Relaxed structures from a DFT study of the aqueous cleavage of the Si-H bond of SiH(SiH3)2-H (a cluster model of silicon) by water (helped by F⁻); 3 further explicit waters

They can include metastable forms and fragments. Learned potentials proposed many of the starting structures.

The reactants' complex (1 F, 16 H, 4 O and 3 Si atoms, charge -1, singlet), relaxed in B3LYP-D4 in a continuum of water:
24
pbc="F F F"
Si 2.276 -0.318 -1.633
Si 0.842 1.54 -1.685
Si -1.414 0.901 -1.676
H 1.141 2.478 -0.572
O 2.227 0.827 2.229
F 0.248 0.044 0.731
O -2.7 -1.883 2.009
O -0.356 -2.46 0.561
O -1.707 0.745 2.289
H 3.208 -0.295 -2.796
H 1.507 -1.586 -1.717
H 3.111 -0.349 -0.404
H 1.113 2.302 -2.943
H -1.566 -0.575 -1.608
H -2.163 1.515 -0.549
H -2.083 1.347 -2.934
H 3.036 0.629 1.735
H 1.491 0.517 1.635
H -2.471 -0.941 2.168
H -1.937 -2.202 1.477
H -0.514 -2.649 -0.375
H -0.085 -1.497 0.585
H -0.954 0.528 1.67
H -2.248 1.384 1.803

The products' complex (1 F, 16 H, 4 O and 3 Si atoms, charge -1, singlet), relaxed in B3LYP-D4 in a continuum of water:
24
pbc="F F F"
Si 1.975 -1.127 -0.688
Si 1.225 0.267 1.057
Si 1.602 2.518 0.468
H -1.889 2.866 0.307
O -0.743 -2.853 1.893
F -1.939 -0.254 -0.461
O -0.352 -0.048 1.465
O -1.196 1.251 -2.457
O -1.606 -2.806 -0.785
H 1.88 -2.566 -0.325
H 3.4 -0.817 -0.989
H 1.184 -0.904 -1.926
H 2.036 -0.019 2.273
H 1.141 3.457 1.526
H 3.063 2.724 0.264
H 0.91 2.875 -0.8
H -1.856 2.982 1.058
H -1.057 -2.982 0.969
H -1.02 -0.093 0.697
H -2.471 -3.21 -0.947
H -0.447 1.769 -2.128
H -1.467 0.684 -1.686
H -1.783 -1.826 -0.713
H -0.591 -1.887 1.93

An intermediate (1 F, 16 H, 4 O and 3 Si atoms, charge -1, singlet), relaxed in B3LYP-D4 in a continuum of water:
24
pbc="F F F"
Si 2.605 -0.333 -1.645
Si 0.632 0.936 -1.571
Si 0.185 2.076 0.432
H 1.542 2.19 -1.948
O -0.506 -0.521 -1.084
F 2.012 -0.89 2.234
O -2.912 0.04 -0.056
O -2.339 -1.159 2.334
O 0.063 -1.797 1.143
H 3.62 0.262 -0.726
H 3.218 -0.283 -3.008
H 2.513 -1.782 -1.29
H -0.18 1.119 -2.818
H 1.485 2.485 1.041
H -0.592 1.393 1.507
H -0.544 3.35 0.144
H 1.178 -1.257 1.767
H -0.616 -1.154 -1.812
H -3.583 -0.42 -0.582
H -2.04 -0.162 -0.505
H -2.636 -0.694 1.51
H -2.24 -0.457 2.996
H -0.113 -1.33 0.265
H -0.751 -1.613 1.675
